Relaxed point defects in TeAl2O6 (P42/mnm)

Each is one defect in a periodic cell, named by the atoms that it adds and removes. Nearby atoms may have rearranged, and its site needn't be the most stable one. Unless it was free, the lattice is the bulk crystal's, which may come from another functional.

Te in place of one O atom (Al20O59Te11, charge +5, atomic moments summing to 0.8 μB), loosely relaxed in r2SCAN:
90
Lattice="4.4551 0 8.724 4.4551 -8.9103 0 8.9103 4.4551 0" pbc="T T T"
O 3.116 -5.791 0.015
O 5.76 -3.059 0.015
O 10.317 -3.029 0.003
O 3.014 -1.44 0.022
O 7.515 -1.398 0.012
Te 4.394 -0.175 0.048
Te 8.886 -0.047 0.028
O 10.193 1.364 0.023
Te 4.36 -4.344 0.063
Te 8.935 -4.282 0.055
Te 8.82 4.365 0.068
O 5.374 -5.38 1.338
O 9.777 -5.278 1.446
O 3.462 0.83 1.395
O 7.918 0.841 1.429
Al 6.598 2.213 1.423
O 3.518 -3.586 1.546
O 7.984 -3.575 1.496
O 12.44 -3.583 1.517
Al 2.129 -2.263 1.479
Al 6.651 -2.226 1.466
Al 11.151 -2.179 1.477
O 5.304 -0.865 1.513
O 9.758 -0.873 1.496
O 9.746 3.558 1.541
Al 6.845 -6.538 1.569
O 5.825 -7.483 2.89
O 12.008 -5.813 2.864
O 5.744 -3.131 2.884
O 10.252 -3.075 2.905
O 3.02 -1.364 2.914
O 7.49 -1.362 2.912
O 12.019 -1.352 2.92
Al 8.826 -0.023 2.917
O 5.716 1.38 2.863
O 10.146 1.357 2.932
O 7.643 -5.77 2.959
Al 4.404 -4.457 2.977
Al 8.947 -4.405 2.96
Al 13.366 -4.403 2.954
Al 4.367 -0.012 2.951
O 8.012 -3.569 4.338
Te 6.597 -2.256 4.348
O 5.242 -0.886 4.35
Te 6.674 2.231 4.265
O 7.96 -8.074 4.363
Te 6.687 -6.634 4.384
O 5.308 -5.3 4.367
O 9.84 -5.282 4.408
O 12.461 -3.601 4.386
Te 11.113 -2.209 4.369
O 9.751 -0.846 4.352
O 7.963 0.832 4.386
O 12.375 0.849 4.419
Te 11.047 2.228 4.353
O 9.7 3.619 4.433
O 5.643 1.303 5.668
O 7.582 -5.76 5.822
Al 8.833 -4.336 5.761
Al 13.414 -4.214 5.79
O 5.735 -3.126 5.815
O 10.219 -3.065 5.832
O 7.477 -1.41 5.822
O 11.995 -1.37 5.838
Al 8.83 -0.204 5.753
Al 4.324 -0.105 5.757
Al 13.34 -0.035 5.812
O 11.943 3.059 5.839
O 14.738 -3.017 5.861
O 11.961 -5.998 5.995
O 10.058 1.437 5.955
O 8.091 -7.937 7.223
O 9.712 -5.197 7.213
O 14.241 -5.226 7.249
O 5.275 -0.888 7.222
Al 8.809 2.23 7.163
O 7.976 -3.558 7.276
O 12.462 -3.567 7.276
Al 6.581 -2.279 7.272
Al 11.112 -2.22 7.284
Al 15.606 -2.125 7.286
O 9.733 -0.907 7.266
O 14.232 -0.869 7.282
O 7.912 0.71 7.254
O 12.466 0.793 7.269
Al 11.347 2.133 7.271
Te 10.474 -6.911 7.395
O 12.154 -5.918 8.64
O 10.033 1.452 8.557
O 11.932 3.049 8.717

Te in place of one O atom (Al20O59Te11, charge -1, atomic moments summing to 0.9 μB), loosely relaxed in r2SCAN:
90
Lattice="4.4551 0 8.724 4.4551 -8.9103 0 8.9103 4.4551 0" pbc="T T T"
O 3.035 -1.334 0.001
O 12.341 -3.62 1.322
Al 6.974 -6.505 1.359
O 9.782 -5.323 1.411
O 5.465 -5.118 1.363
O 8.028 -3.567 1.419
O 3.611 -3.482 1.435
Al 2.212 -2.243 1.429
Al 6.676 -2.206 1.419
Al 11.094 -2.136 1.424
O 3.595 0.891 1.441
Al 6.605 2.163 1.399
O 9.659 3.427 1.42
O 5.298 -0.878 1.459
O 9.739 -0.842 1.451
O 8.002 0.877 1.459
Te 5.19 -7.327 2.709
O 11.941 -1.129 2.717
O 10.249 -3.071 2.817
O 7.699 -5.722 2.894
Al 4.489 -4.405 2.904
Al 8.964 -4.388 2.902
O 5.817 -3.059 2.881
O 3.042 -1.333 2.906
O 7.544 -1.346 2.886
Al 4.421 -0.022 2.931
Al 8.887 -0.015 2.928
O 5.725 1.311 2.897
O 10.225 1.37 2.899
O 7.405 2.941 2.862
Al 13.245 -5.005 3.046
O 8.099 -8.061 4.399
O 9.783 -5.302 4.376
O 5.425 -5.101 4.436
O 12.335 -3.938 4.45
O 8.071 -3.563 4.366
Te 6.688 -2.224 4.363
Te 11.186 -2.21 4.358
O 5.304 -0.887 4.357
O 9.726 -0.833 4.358
O 7.994 0.854 4.354
O 12.524 0.872 4.357
Te 6.578 2.153 4.399
Te 11.158 2.164 4.38
Te 6.777 -6.602 4.461
O 9.76 3.45 4.465
O 11.987 -5.93 5.843
Al 13.361 -4.456 5.832
Al 8.974 -4.378 5.808
O 5.803 -3.046 5.848
O 7.538 -1.327 5.826
Al 4.423 -0.047 5.799
Al 8.9 -0.006 5.787
Al 13.388 0.021 5.83
O 10.28 1.307 5.846
O 12.004 3.075 5.823
O 7.637 -5.764 5.902
O 14.723 -3.054 5.927
O 10.24 -3.038 5.867
O 12.066 -1.291 5.933
O 5.743 1.302 5.864
O 8.001 -8.064 7.24
O 14.257 -5.312 7.249
O 8.031 -3.528 7.238
O 5.294 -0.909 7.248
O 9.765 -0.866 7.249
Al 11.103 -6.707 7.271
O 9.808 -5.28 7.254
O 12.48 -3.578 7.253
Al 6.667 -2.21 7.28
Al 11.151 -2.18 7.264
Al 15.602 -2.201 7.318
O 14.278 -0.819 7.287
O 8.02 0.859 7.253
O 12.505 0.918 7.265
Al 11.124 2.222 7.279
O 12.075 -5.802 8.617
O 10.261 -7.566 8.656
O 7.577 -5.775 8.715
Te 8.919 -4.372 8.689
Te 13.402 -4.396 8.691
O 10.269 -2.994 8.677
O 14.702 -3.009 8.716
O 11.995 -1.331 8.721
Te 8.892 -0.021 8.702
Te 13.351 0.028 8.718
O 10.251 1.346 8.694
O 14.744 1.353 8.719
O 11.964 3.064 8.703
Te 13.335 4.433 8.688

Te in place of one O atom (Al20O59Te11, charge -3, atomic moments summing to 0.8 μB), loosely relaxed in r2SCAN:
90
Lattice="4.4551 0 8.724 4.4551 -8.9103 0 8.9103 4.4551 0" pbc="T T T"
O 5.96 -7.281 0.034
O 7.585 -1.319 0.027
O 10.259 1.415 0.03
Al 7.069 -6.514 1.329
O 9.832 -5.3 1.392
O 8.012 -3.596 1.413
Al 6.694 -2.204 1.408
Al 10.97 -2.199 1.383
Al 6.608 2.158 1.395
O 3.613 -3.346 1.536
Al 2.216 -2.192 1.5
O 5.309 -0.87 1.456
O 9.773 -0.803 1.469
O 3.563 0.84 1.487
O 7.999 0.864 1.466
O 9.812 3.527 1.733
O 12.18 -3.665 1.759
O 5.718 -5.328 1.91
O 12.226 -1.167 2.353
Te 13.643 -2.481 2.491
O 10.078 -2.966 2.829
O 7.896 -5.87 2.855
Al 8.978 -4.401 2.872
Al 4.477 -4.181 2.912
O 5.839 -3.001 2.896
O 7.568 -1.343 2.883
Al 4.462 -0.056 2.938
Al 8.871 0.007 2.942
O 5.735 1.293 2.889
O 7.434 2.876 2.874
Al 13.165 -4.929 3.03
O 3.12 -1.355 2.983
O 10.233 1.328 2.954
O 9.842 -5.262 4.339
O 8.038 -3.613 4.339
O 8.138 -8.128 4.378
Te 6.784 -6.709 4.366
O 5.223 -5.195 4.368
O 12.469 -3.908 4.378
Te 6.731 -2.222 4.373
Te 11.119 -2.138 4.438
O 5.365 -0.89 4.358
O 9.669 -0.786 4.399
O 7.961 0.833 4.368
O 12.437 0.838 4.385
Te 6.576 2.155 4.393
Te 11.129 2.192 4.397
O 9.825 3.562 4.41
O 12.056 -5.932 5.794
O 7.579 -5.787 5.799
Al 13.384 -4.454 5.812
Al 8.941 -4.415 5.769
O 5.814 -3.106 5.798
O 7.571 -1.363 5.843
Al 4.445 -0.077 5.783
Al 8.869 0.027 5.816
Al 13.342 -0.028 5.829
O 12.02 3.037 5.83
O 14.658 -3.069 5.889
O 10.223 -3.032 5.851
O 5.772 1.295 5.853
O 10.227 1.349 5.86
O 12.008 -1.269 6.054
O 9.851 -5.303 7.031
O 7.963 -8.093 7.074
O 5.338 -0.946 7.141
Al 11.111 -6.623 7.249
O 14.27 -5.32 7.229
O 8.006 -3.571 7.21
O 12.476 -3.586 7.227
Al 15.597 -2.267 7.228
Al 6.665 -2.249 7.276
Al 11.147 -2.199 7.317
O 9.741 -0.867 7.266
O 14.275 -0.806 7.279
O 7.998 0.868 7.262
O 12.504 0.926 7.272
Al 11.115 2.218 7.293
O 7.453 -5.982 8.64
O 12.13 -5.756 8.599
Te 4.442 -0.018 8.631
Te 8.916 -4.494 8.655
Te 13.403 -4.402 8.67
O 14.68 -3.06 8.676
O 10.328 -2.977 8.707
O 7.454 -1.32 8.722
Te 8.857 -0.039 8.709
Te 13.371 0.049 8.719
O 10.203 1.329 8.711
O 11.938 2.989 8.719

Te in place of one Al atom (Al19O60Te11, charge +3), loosely relaxed in r2SCAN:
90
Lattice="4.4551 0 8.724 4.4551 -8.9103 0 8.9103 4.4551 0" pbc="T T T"
O 5.802 -7.573 0.001
O 3.111 -5.84 0.021
Te 8.919 -4.443 0.028
O 5.83 -3.095 0.008
O 10.297 -3.089 0.029
O 3.066 -1.367 0.006
O 7.542 -1.351 0.005
O 10.267 1.377 0.006
Al 6.735 -6.66 1.405
Al 2.302 -2.314 1.427
Al 6.683 -2.224 1.442
Al 11.067 -2.137 1.447
Al 6.632 2.195 1.396
O 5.353 -5.366 1.461
O 9.797 -5.33 1.48
O 3.609 -3.621 1.477
O 8.045 -3.582 1.482
O 12.492 -3.579 1.457
O 5.322 -0.872 1.458
O 9.76 -0.834 1.477
O 3.573 0.869 1.46
O 8.016 0.91 1.457
O 9.783 3.572 1.455
O 5.813 -7.573 2.885
O 7.552 -5.834 2.903
O 12.011 -5.793 2.883
Al 4.516 -4.484 2.91
Te 13.366 -4.454 2.919
Al 8.91 -4.446 2.93
O 5.823 -3.115 2.898
O 10.291 -3.097 2.912
O 3.076 -1.359 2.898
O 12.03 -1.377 2.909
O 7.549 -1.345 2.897
Al 4.46 -0.011 2.898
Al 8.851 0.024 2.907
O 5.817 1.378 2.896
O 10.246 1.375 2.897
O 8.043 -8.045 4.34
O 5.311 -0.867 4.337
Te 11.077 -6.722 4.416
Te 6.747 -6.639 4.423
O 5.342 -5.353 4.361
O 9.779 -5.322 4.364
O 8.064 -3.598 4.364
O 12.515 -3.598 4.383
Te 6.689 -2.235 4.357
Te 11.063 -2.138 4.372
O 9.738 -0.804 4.352
O 12.54 0.805 4.351
O 8.021 0.895 4.357
Te 11.212 2.135 4.354
O 9.765 3.599 4.378
Al 4.445 -0.03 5.746
O 12.009 -5.807 5.813
Al 8.929 -4.431 5.816
O 5.822 -3.119 5.817
O 10.288 -3.096 5.814
O 14.73 -3.099 5.82
O 7.553 -1.354 5.818
O 12.021 -1.36 5.814
Al 8.871 0.014 5.812
Al 13.401 -0.016 5.814
O 10.249 1.366 5.8
O 11.993 3.095 5.794
O 7.586 -5.791 5.872
Al 13.369 -4.451 5.903
O 5.78 1.333 5.86
O 8.01 -8.042 7.21
O 5.326 -0.905 7.207
O 9.776 -0.873 7.246
O 12.49 0.885 7.242
Al 11.15 -6.675 7.294
O 9.81 -5.332 7.258
O 14.254 -5.319 7.28
O 8.057 -3.585 7.273
O 12.503 -3.568 7.282
Al 6.706 -2.259 7.274
Al 11.138 -2.218 7.3
Al 15.579 -2.207 7.315
O 14.238 -0.873 7.275
O 8.022 0.876 7.261
Al 11.125 2.217 7.269
Te 4.454 -0.007 8.596
O 12.019 -5.82 8.716
Te 8.94 -4.47 8.721
Te 8.902 -0.014 8.714
Te 13.344 0.019 8.718
O 10.262 1.365 8.7
O 12.012 3.109 8.72

Te in place of one Al atom (Al19O60Te11, charge +2, atomic moments summing to 0.9 μB), loosely relaxed in r2SCAN:
90
Lattice="4.4551 0 8.724 4.4551 -8.9103 0 8.9103 4.4551 0" pbc="T T T"
O 3.097 -5.816 0.004
Te 8.919 -4.442 0.03
O 5.829 -3.092 0.01
O 10.278 -3.074 0.014
O 7.541 -1.354 0.007
Al 6.736 -6.65 1.409
O 12.466 -3.556 1.35
Al 2.284 -2.298 1.423
Al 6.682 -2.224 1.443
Al 11.088 -2.155 1.438
Al 6.631 2.186 1.405
O 9.808 3.549 1.35
O 5.349 -5.351 1.458
O 9.799 -5.326 1.477
O 3.601 -3.611 1.478
O 8.051 -3.572 1.484
O 5.314 -0.882 1.459
O 9.77 -0.844 1.478
O 3.569 0.866 1.454
O 8.021 0.894 1.456
O 5.872 -7.507 2.89
O 11.952 -5.858 2.889
O 7.581 -5.799 2.902
Al 4.506 -4.479 2.913
Te 13.365 -4.454 2.921
Al 8.924 -4.441 2.933
O 5.823 -3.114 2.896
O 10.306 -3.106 2.914
O 3.06 -1.351 2.901
O 12.041 -1.385 2.909
O 7.549 -1.346 2.896
Al 4.446 -0.016 2.901
Al 8.861 0.02 2.912
O 5.788 1.345 2.898
O 10.236 1.383 2.9
O 8.048 -8.043 4.347
O 5.306 -0.877 4.335
O 9.748 -0.817 4.349
O 12.53 0.817 4.347
Te 6.75 -6.628 4.405
O 5.344 -5.331 4.366
O 9.775 -5.322 4.374
O 8.069 -3.587 4.364
Te 6.689 -2.234 4.356
Te 11.084 -2.153 4.383
O 8.021 0.874 4.364
Te 6.62 2.178 4.403
Te 11.191 2.151 4.37
O 12.483 -3.567 4.479
O 9.796 3.569 4.476
Al 4.442 -0.034 5.746
O 12 -5.822 5.817
Al 8.932 -4.427 5.815
O 5.823 -3.118 5.816
O 10.265 -3.078 5.83
O 14.736 -3.083 5.817
O 7.556 -1.356 5.817
O 12.007 -1.334 5.831
Al 8.881 0.007 5.81
Al 13.392 -0.01 5.811
O 10.265 1.338 5.821
O 12.016 3.076 5.812
O 7.587 -5.78 5.867
Al 13.368 -4.452 5.91
O 5.778 1.327 5.858
O 8.011 -8.042 7.193
O 5.331 -0.902 7.194
Al 11.149 -6.677 7.293
O 9.808 -5.325 7.259
O 14.252 -5.32 7.288
O 8.056 -3.579 7.269
O 12.497 -3.569 7.289
Al 6.701 -2.255 7.27
Al 11.136 -2.215 7.302
Al 15.581 -2.209 7.301
O 9.774 -0.876 7.253
O 14.235 -0.876 7.267
O 8.025 0.871 7.26
O 12.496 0.881 7.252
Al 11.131 2.214 7.28
Te 4.453 -0.007 8.588
O 10.264 -7.559 8.711
O 12.02 -5.814 8.718
Te 8.933 -4.462 8.721
O 7.539 -1.38 8.717
Te 8.901 -0.014 8.716
Te 13.352 0.01 8.719
O 10.261 1.357 8.707
O 14.737 1.354 8.72
O 12.006 3.095 8.711
